Relaxed structures from a DFT study of a free-standing (101) film of 5 cation layers cut from tetragonal (P42/nmc) ZrO2; indexed on a 3.6 × 3.6 × 5.2 Å cell, at +3% biaxial strain, bare

They can include metastable forms, forms that only their symmetry keeps from distorting, and reference structures, such as a clean host or a free molecule. Many lattices were held, and may come from another functional. Learned potentials proposed many of the starting structures, and made any amorphous part.

A bulk crystal (ZrO2), relaxed in r2SCAN+rVV10 with the lattice of the film's plane held:
{"group": "P2_1/m", "cell": {"a": 3.555, "b": 3.703, "c": 5.259, "beta": 93.27}, "sites": [["O", "2e", 0.2502, 0.75, 0.445], ["O", "2e", 0.2519, 0.75, 0.9404], ["Zr", "2e", 0.2686, 0.25, 0.7523]]}

A film (40 O and 20 Zr atoms), relaxed in r2SCAN+rVV10:
60
Lattice="7.4052 0 0 3.7026 6.5145 0 0 0 27.5" pbc="T T F"
O 4.201 6.498 7.018
O 9.201 4.182 7.263
O 3.731 0.243 7.359
O 5.532 3.721 7.458
Zr 7.369 4.747 7.903
Zr 3.619 4.827 7.991
Zr 1.765 1.15 8.118
Zr 5.326 1.634 8.183
O 7.384 2.203 8.565
O 3.477 2.473 8.59
O 9.582 6.26 8.925
O 5.62 5.89 9.022
O 7.707 4.491 9.871
O 3.688 4.566 10.113
O 1.76 1.64 10.341
O 5.411 1.939 10.251
Zr 3.498 2.658 10.799
Zr 7.333 2.669 10.79
Zr 9.208 5.8 10.903
Zr 5.427 5.901 11.041
O 3.678 0.177 11.429
O 7.297 0.251 11.465
O 9.24 3.882 11.748
O 5.777 4.034 11.759
O 3.769 2.461 12.849
O 7.362 2.394 12.878
O 9.218 6.146 13.213
O 5.517 6.239 13.21
Zr 7.333 0.543 13.687
Zr 3.673 0.565 13.694
Zr 5.584 3.717 13.806
Zr 9.329 3.736 13.812
O 7.446 4.557 14.29
O 3.745 4.65 14.287
O 5.503 1.821 14.648
O 1.918 1.887 14.623
O 3.495 0.248 15.743
O 7.436 0.402 15.751
O 9.369 4.032 16.034
O 5.584 4.105 16.069
Zr 7.536 4.893 16.459
Zr 3.757 4.997 16.597
Zr 1.93 1.612 16.711
Zr 5.765 1.622 16.7
O 3.854 2.343 17.248
O 7.503 2.641 17.158
O 9.285 6.23 17.387
O 5.264 6.303 17.628
O 7.351 4.907 18.478
O 3.388 4.536 18.575
O 5.788 1.809 18.91
O 1.881 2.079 18.933
Zr 3.939 2.646 19.316
Zr 7.5 3.132 19.382
Zr 9.351 5.968 19.509
Zr 5.6 6.048 19.596
O 3.733 0.56 20.042
O 5.536 4.038 20.141
O 0.066 0.101 20.237
O 8.768 4.298 20.482

A film (40 O and 20 Zr atoms), relaxed in r2SCAN+rVV10:
60
Lattice="7.4052 0 0 3.7026 6.5145 0 0 0 27.4" pbc="T T F"
O 4.287 6.398 6.997
O 3.768 0.346 7.121
O 9.203 4.058 7.122
O 5.593 3.722 7.467
Zr 3.627 4.726 7.834
Zr 7.504 4.899 7.849
Zr 1.803 1.177 8.056
Zr 5.304 1.619 8.072
O 7.36 1.98 8.543
O 3.491 2.491 8.535
O 9.351 6.134 8.734
O 5.92 5.999 9.003
O 7.791 4.342 9.8
O 3.766 4.67 9.904
O 5.371 1.793 10.178
O 1.818 1.693 10.328
Zr 7.299 2.561 10.668
Zr 3.563 2.783 10.74
Zr 9.184 5.828 10.8
Zr 5.409 5.9 10.961
O 3.665 0.004 11.43
O 7.283 0.288 11.357
O 5.616 3.959 11.624
O 9.464 4.008 11.706
O 3.758 2.376 12.772
O 7.46 2.458 12.75
O 5.474 6.185 13.132
O 9.242 6.197 13.174
Zr 3.662 0.503 13.607
Zr 7.336 0.607 13.618
Zr 5.544 3.749 13.723
Zr 9.29 3.715 13.733
O 3.72 4.584 14.24
O 7.424 4.598 14.187
O 1.858 1.852 14.549
O 5.592 1.877 14.562
O 3.551 0.28 15.678
O 7.4 0.365 15.669
O 9.329 4.014 15.957
O 5.579 4.143 15.984
Zr 7.51 4.901 16.386
Zr 3.733 4.974 16.517
Zr 1.909 1.622 16.64
Zr 5.732 1.592 16.616
O 7.47 2.617 17.081
O 3.84 2.379 17.16
O 9.274 6.208 17.328
O 5.261 6.309 17.542
O 7.323 4.887 18.4
O 3.397 4.546 18.516
O 5.76 1.799 18.829
O 1.87 2.094 18.845
Zr 3.925 2.647 19.242
Zr 7.481 3.115 19.306
Zr 9.336 5.964 19.44
Zr 5.577 6.03 19.513
O 3.705 0.549 19.954
O 5.521 4.024 20.079
O 7.458 0.118 20.158
O 8.75 4.292 20.403

A film (40 O and 20 Zr atoms), relaxed in r2SCAN+rVV10:
60
Lattice="7.4052 0 0 3.7026 6.5145 0 0 0 27.4" pbc="T T F"
O 6.868 6.403 6.995
O 9.289 4.169 7.235
O 7.366 0.175 7.359
O 5.588 3.661 7.426
Zr 3.731 4.662 7.876
Zr 7.473 4.762 7.995
Zr 1.924 1.057 8.092
Zr 5.756 1.6 8.167
O 3.703 2.161 8.478
O 7.641 2.416 8.584
O 8.883 6.24 8.937
O 5.466 5.803 9.027
O 3.308 4.38 9.825
O 7.398 4.51 10.145
O 5.666 2.012 10.202
O 1.986 1.565 10.313
Zr 3.766 2.623 10.816
Zr 7.631 2.56 10.764
Zr 9.33 5.705 10.868
Zr 5.719 5.901 11.041
O 7.426 0.147 11.287
O 3.894 0.251 11.475
O 9.232 3.777 11.769
O 5.184 4.091 11.8
O 7.059 2.3 12.743
O 3.666 2.381 12.964
O 5.603 6.481 13.133
O 9.409 6.041 13.182
Zr 3.896 0.44 13.655
Zr 7.462 0.558 13.733
Zr 5.628 3.571 13.753
Zr 9.383 3.834 13.834
O 7.402 4.623 14.025
O 3.879 4.647 14.32
O 5.469 1.689 14.695
O 1.486 2.076 14.74
O 3.323 0.214 15.634
O 7.366 0.331 15.875
O 9.28 4.484 15.932
O 5.74 3.929 16.021
Zr 3.895 4.871 16.45
Zr 1.946 1.452 16.655
Zr 7.464 4.984 16.663
Zr 5.691 1.761 16.778
O 3.704 2.611 17.012
O 7.616 2.551 17.279
O 5.475 6.053 17.548
O 5.033 0.035 17.653
O 3.206 4.792 18.367
O 7.322 4.693 18.736
O 2.073 1.759 18.872
O 5.583 2.386 18.865
Zr 3.706 3.139 19.34
Zr 7.662 2.657 19.364
Zr 9.116 5.892 19.573
Zr 5.642 6.097 19.61
O 7.336 0.587 19.926
O 9.183 3.905 20.316
O 3.754 0.221 20.367
O 4.884 4.453 20.405
